Relaxed structures from a DFT study of MoO2Cl2 adsorbed on amorphous HfO2 with 6.7 OH per nm²

They can include metastable forms and reference structures, such as a clean host or a free molecule. Learned potentials proposed many of the starting structures, and made any amorphous part.

A slab (Cl2H14Hf28MoO65), relaxed in r2SCAN+rVV10 with the first 49 atoms held:
110
Lattice="11.0452 0 0 -0.3012 10.8186 0 0 0 34" pbc="T T F"
H 3.936 6.808 5
O 4.146 7.473 5.655
H 0.503 1.544 6.021
H 2.618 3.776 6.006
O 1.034 0.885 6.479
O 1.971 3.436 6.627
H 6.892 8.544 6.691
O 1.544 9.102 6.869
O 9.528 8.735 7.066
Hf 3.057 7.979 7.209
H 4.377 10.627 7.22
O 2.018 6.307 7.3
O 4.565 9.685 7.311
O 6.901 8.257 7.61
Hf -0.088 9.996 7.559
O 10.165 4.413 7.75
Hf 2.333 1.742 7.914
O 4.261 1.958 7.916
Hf 1.026 4.792 7.981
H 6.879 6.044 7.958
O 9.872 0.572 8.287
O 6.962 5.309 8.578
O 7.571 2.533 8.751
Hf 8.725 8.243 8.782
O 1.72 0.124 8.932
Hf 5.617 9.168 9.042
O 1.548 3.061 9.13
Hf 8.717 4.309 9.109
O 3.958 7.954 9.117
Hf 5.618 2.347 9.356
O 9.403 6.454 9.389
O 10.53 9.066 9.431
O 5.564 0.263 9.567
Hf 8.797 1.012 9.78
O 7.66 9.826 9.836
O 0.983 5.385 9.872
O 5.046 4.194 9.951
O 6.887 7.56 9.973
O 9.74 2.813 10.215
Hf 6.206 5.764 10.69
O 1.466 8.172 10.661
Hf 0.733 10.249 10.7
Hf -0.152 6.857 10.828
Hf 0.517 3.438 10.92
O 7.726 4.499 10.956
O 4.279 2.079 11.061
O 6.846 1.814 11.203
Hf 3.387 7.977 11.179
O 5.192 9.052 11.168
O 9.952 0.172 11.264
O 0.981 1.478 11.337
O 4.175 6.118 11.327
Hf 5.166 0.306 11.644
O 10.289 5.039 11.582
O 2.795 10.178 11.555
Hf 4.02 4.001 11.763
O 9.4 8.109 11.795
Hf 7.381 8.684 11.764
O 2.081 3.885 12.161
O 6.765 6.858 12.478
O 6.69 10.445 12.518
Hf 7.482 3.123 12.599
O 5.777 4.249 12.577
O 0.446 9.912 12.727
O 0.4 6.87 12.897
Hf 10.78 1.062 12.985
O -0.084 3.151 13.209
O 8.85 1.723 13.286
O 3.039 8.123 13.26
O 4.43 0.175 13.532
Hf 10.225 5.155 13.564
O 8.273 4.714 13.784
Hf 10.15 8.605 13.751
Hf 2.249 10.099 13.759
H 5.799 4.817 13.868
O 7.924 8.745 13.894
O 6.518 1.873 14.024
O 3.216 5.238 13.985
O 1.564 1.233 14.067
Hf 7.907 0.142 14.173
O 3.885 2.894 14.248
Hf 1.848 3.321 14.15
Hf 7.42 6.643 14.407
Hf 1.912 6.813 14.366
O 9.616 10.522 14.388
O 9.47 6.836 14.554
O 0.751 5.045 14.796
O 5.887 5.239 14.803
O 0.99 8.626 14.848
Hf 4.915 1.384 15.085
H 5.134 8.325 15.356
O 5.894 7.767 15.558
Hf 4.173 4.735 15.74
O 3.155 10.682 15.683
O 6.612 0.133 15.823
O 2.377 3.61 16.221
O 2.902 6.442 16.182
H 6.364 10.312 16.549
H 2.732 10.516 16.53
O 5.041 2.898 16.575
H 1.698 4.165 16.621
O 7.657 6.509 16.599
H 3.175 7.075 16.871
H 5.733 3.034 17.227
O 5.158 5.633 17.392
Mo 6.5 7.459 17.51
O 7.265 8.957 17.693
Cl 4.327 8.525 17.956
H 4.741 5.553 18.257
Cl 6.726 6.718 19.67

A slab (Cl2H14Hf28MoO65), relaxed in r2SCAN+rVV10 with the first 49 atoms held:
110
Lattice="11.0452 0 0 -0.3012 10.8186 0 0 0 34" pbc="T T F"
H 3.936 6.808 5
O 4.146 7.473 5.655
H 0.503 1.544 6.021
H 2.618 3.776 6.006
O 1.034 0.885 6.479
O 1.971 3.436 6.627
H 6.892 8.544 6.691
O 1.544 9.102 6.869
O 9.528 8.735 7.066
Hf 3.057 7.979 7.209
H 4.377 10.627 7.22
O 2.018 6.307 7.3
O 4.565 9.685 7.311
O 6.901 8.257 7.61
Hf -0.088 9.996 7.559
O 10.165 4.413 7.75
Hf 2.333 1.742 7.914
O 4.261 1.958 7.916
Hf 1.026 4.792 7.981
H 6.879 6.044 7.958
O 9.872 0.572 8.287
O 6.962 5.309 8.578
O 7.571 2.533 8.751
Hf 8.725 8.243 8.782
O 1.72 0.124 8.932
Hf 5.617 9.168 9.042
O 1.548 3.061 9.13
Hf 8.717 4.309 9.109
O 3.958 7.954 9.117
Hf 5.618 2.347 9.356
O 9.403 6.454 9.389
O 10.53 9.066 9.431
O 5.564 0.263 9.567
Hf 8.797 1.012 9.78
O 7.66 9.826 9.836
O 0.983 5.385 9.872
O 5.046 4.194 9.951
O 6.887 7.56 9.973
O 9.74 2.813 10.215
Hf 6.206 5.764 10.69
O 1.466 8.172 10.661
Hf 0.733 10.249 10.7
Hf -0.152 6.857 10.828
Hf 0.517 3.438 10.92
O 7.726 4.499 10.956
O 4.279 2.079 11.061
O 6.846 1.814 11.203
Hf 3.387 7.977 11.179
O 5.192 9.052 11.168
O 9.949 0.173 11.267
O 0.98 1.476 11.335
O 4.175 6.119 11.326
Hf 5.173 0.309 11.646
O 10.285 5.036 11.579
O 2.794 10.174 11.559
Hf 4.019 4.003 11.758
O 9.398 8.114 11.793
Hf 7.381 8.683 11.767
O 2.082 3.876 12.16
O 6.768 6.858 12.494
O 6.693 10.444 12.516
Hf 7.477 3.125 12.6
O 5.773 4.253 12.574
O 0.446 9.912 12.726
O 0.401 6.866 12.887
Hf 10.78 1.062 12.985
O -0.084 3.148 13.206
O 8.849 1.728 13.293
O 3.051 8.117 13.264
O 4.428 0.166 13.532
Hf 10.217 5.149 13.559
Hf 10.149 8.61 13.747
O 8.266 4.71 13.796
Hf 2.249 10.096 13.76
H 5.789 4.841 13.862
O 7.918 8.747 13.902
O 6.5 1.872 13.993
O 3.204 5.225 13.983
O 1.567 1.229 14.066
Hf 7.905 0.147 14.173
Hf 1.844 3.323 14.153
O 3.884 2.893 14.275
Hf 7.424 6.65 14.425
Hf 1.905 6.806 14.353
O 9.615 10.523 14.387
O 9.472 6.837 14.527
O 0.742 5.042 14.794
O 5.869 5.266 14.794
O 0.987 8.621 14.841
Hf 4.918 1.373 15.081
H 5.071 8.02 15.167
O 5.901 7.767 15.596
Hf 4.164 4.718 15.745
O 3.165 10.665 15.691
O 6.636 0.188 15.829
O 2.929 6.462 16.141
O 2.372 3.594 16.224
H 2.72 10.513 16.53
O 5.082 2.898 16.575
H 6.401 10.378 16.578
H 1.702 4.125 16.669
H 3.117 7.046 16.894
Cl 7.922 6.391 17.007
H 5.812 2.925 17.198
O 5.013 5.665 17.416
O 4.211 8.319 17.637
Mo 5.822 7.774 17.662
O 6.74 9.201 17.799
H 5.601 5.134 17.962
Cl 6.133 7.012 19.812

A slab (Cl2H14Hf28MoO65), relaxed in r2SCAN+rVV10 with the first 49 atoms held:
110
Lattice="11.0452 0 0 -0.3012 10.8186 0 0 0 34" pbc="T T F"
H 3.936 6.808 5
O 4.146 7.473 5.655
H 0.503 1.544 6.021
H 2.618 3.776 6.006
O 1.034 0.885 6.479
O 1.971 3.436 6.627
H 6.892 8.544 6.691
O 1.544 9.102 6.869
O 9.528 8.735 7.066
Hf 3.057 7.979 7.209
H 4.377 10.627 7.22
O 2.018 6.307 7.3
O 4.565 9.685 7.311
O 6.901 8.257 7.61
Hf -0.088 9.996 7.559
O 10.165 4.413 7.75
Hf 2.333 1.742 7.914
O 4.261 1.958 7.916
Hf 1.026 4.792 7.981
H 6.879 6.044 7.958
O 9.872 0.572 8.287
O 6.962 5.309 8.578
O 7.571 2.533 8.751
Hf 8.725 8.243 8.782
O 1.72 0.124 8.932
Hf 5.617 9.168 9.042
O 1.548 3.061 9.13
Hf 8.717 4.309 9.109
O 3.958 7.954 9.117
Hf 5.618 2.347 9.356
O 9.403 6.454 9.389
O 10.53 9.066 9.431
O 5.564 0.263 9.567
Hf 8.797 1.012 9.78
O 7.66 9.826 9.836
O 0.983 5.385 9.872
O 5.046 4.194 9.951
O 6.887 7.56 9.973
O 9.74 2.813 10.215
Hf 6.206 5.764 10.69
O 1.466 8.172 10.661
Hf 0.733 10.249 10.7
Hf -0.152 6.857 10.828
Hf 0.517 3.438 10.92
O 7.726 4.499 10.956
O 4.279 2.079 11.061
O 6.846 1.814 11.203
Hf 3.387 7.977 11.179
O 5.192 9.052 11.168
O 9.953 0.172 11.265
O 0.981 1.477 11.337
O 4.174 6.118 11.326
Hf 5.167 0.306 11.646
O 10.285 5.037 11.577
O 2.797 10.181 11.556
Hf 4.019 4.003 11.758
O 9.397 8.111 11.805
Hf 7.374 8.674 11.769
O 2.082 3.879 12.161
O 6.773 6.85 12.479
O 6.695 10.442 12.514
Hf 7.477 3.126 12.597
O 5.774 4.254 12.573
O 0.448 9.91 12.73
O 0.4 6.863 12.894
Hf 10.778 1.06 12.984
O -0.086 3.149 13.202
O 3.013 8.12 13.244
O 8.848 1.729 13.294
O 4.43 0.166 13.537
Hf 10.225 5.15 13.557
O 8.272 4.716 13.802
Hf 10.151 8.604 13.754
Hf 2.254 10.09 13.762
H 5.786 4.856 13.852
O 7.905 8.732 13.92
O 6.502 1.875 13.998
O 3.207 5.233 13.983
O 1.559 1.232 14.068
Hf 7.898 0.149 14.17
Hf 1.843 3.317 14.15
O 3.885 2.898 14.266
Hf 7.432 6.647 14.427
Hf 1.913 6.811 14.361
O 9.607 10.517 14.384
O 9.486 6.83 14.56
O 0.743 5.035 14.799
O 5.87 5.274 14.788
O 0.981 8.621 14.854
Hf 4.913 1.377 15.082
Hf 4.167 4.723 15.735
O 5.879 7.75 15.672
O 3.138 10.704 15.697
O 6.636 0.195 15.834
O 2.378 3.587 16.223
O 2.895 6.428 16.17
H 2.644 10.62 16.518
O 5.07 2.903 16.578
H 1.708 4.136 16.646
O 7.708 6.566 16.589
H 6.403 10.364 16.559
H 3.077 6.98 16.945
H 5.824 2.98 17.168
H 8.389 6.243 17.186
O 5.09 5.669 17.38
Mo 6.157 7.634 17.405
O 6.901 9.122 17.74
H 5.309 5.225 18.204
Cl 4.114 8.348 18.328
Cl 7.041 6.596 19.375

A slab (Cl2H14Hf28MoO65), relaxed in r2SCAN+rVV10 with the first 49 atoms held:
110
Lattice="11.0452 0 0 -0.3012 10.8186 0 0 0 34" pbc="T T F"
H 3.936 6.808 5
O 4.146 7.473 5.655
H 0.503 1.544 6.021
H 2.618 3.776 6.006
O 1.034 0.885 6.479
O 1.971 3.436 6.627
H 6.892 8.544 6.691
O 1.544 9.102 6.869
O 9.528 8.735 7.066
Hf 3.057 7.979 7.209
H 4.377 10.627 7.22
O 2.018 6.307 7.3
O 4.565 9.685 7.311
O 6.901 8.257 7.61
Hf -0.088 9.996 7.559
O 10.165 4.413 7.75
Hf 2.333 1.742 7.914
O 4.261 1.958 7.916
Hf 1.026 4.792 7.981
H 6.879 6.044 7.958
O 9.872 0.572 8.287
O 6.962 5.309 8.578
O 7.571 2.533 8.751
Hf 8.725 8.243 8.782
O 1.72 0.124 8.932
Hf 5.617 9.168 9.042
O 1.548 3.061 9.13
Hf 8.717 4.309 9.109
O 3.958 7.954 9.117
Hf 5.618 2.347 9.356
O 9.403 6.454 9.389
O 10.53 9.066 9.431
O 5.564 0.263 9.567
Hf 8.797 1.012 9.78
O 7.66 9.826 9.836
O 0.983 5.385 9.872
O 5.046 4.194 9.951
O 6.887 7.56 9.973
O 9.74 2.813 10.215
Hf 6.206 5.764 10.69
O 1.466 8.172 10.661
Hf 0.733 10.249 10.7
Hf -0.152 6.857 10.828
Hf 0.517 3.438 10.92
O 7.726 4.499 10.956
O 4.279 2.079 11.061
O 6.846 1.814 11.203
Hf 3.387 7.977 11.179
O 5.192 9.052 11.168
O 9.973 0.178 11.243
O 1 1.486 11.338
O 4.167 6.117 11.324
Hf 5.161 0.296 11.639
O 10.309 5.043 11.602
O 2.793 10.194 11.556
Hf 4.032 3.984 11.79
Hf 7.392 8.675 11.761
O 9.402 8.089 11.867
O 2.081 3.951 12.157
O 6.729 6.878 12.435
O 6.722 10.446 12.501
Hf 7.469 3.142 12.576
O 5.789 4.307 12.599
O 0.441 9.902 12.732
O 0.383 6.866 12.945
Hf 10.78 1.073 12.969
O -0.061 3.152 13.198
O 3.017 8.118 13.24
O 8.852 1.765 13.272
O 4.477 0.091 13.543
Hf 10.284 5.117 13.594
O 8.283 4.795 13.677
H 5.685 5.075 13.831
Hf 10.183 8.627 13.844
Hf 2.256 10.088 13.755
O 7.884 8.682 13.938
O 6.531 1.879 14.009
O 3.894 2.851 14.023
O 3.269 5.286 14.049
O 1.55 1.227 14.07
Hf 1.889 3.309 14.125
Hf 7.889 0.175 14.154
Hf 7.511 6.603 14.317
O 9.586 10.546 14.311
Hf 1.93 6.807 14.387
O 9.564 6.796 14.734
O 0.842 5.016 14.765
O 5.81 5.519 14.753
O 1.024 8.664 14.853
Hf 4.88 1.423 15.012
O 3.103 10.79 15.701
O 6.548 0.103 15.774
Hf 4.207 4.833 15.832
O 2.487 3.554 16.19
O 2.922 6.518 16.239
H 6.159 10.154 16.347
H 2.779 0.073 16.425
O 5.139 2.978 16.435
O 7.515 6.72 16.4
H 1.756 3.994 16.644
Cl 9.374 4.286 16.552
H 6.795 6.259 16.89
Cl 9.4 8.972 16.854
H 2.443 6.75 17.042
H 5.801 3.093 17.124
O 0.214 6.63 17.064
Mo 9.553 6.614 17.121
O 5.192 5.544 17.445
H 4.91 6.272 18
O 9.159 6.477 18.743
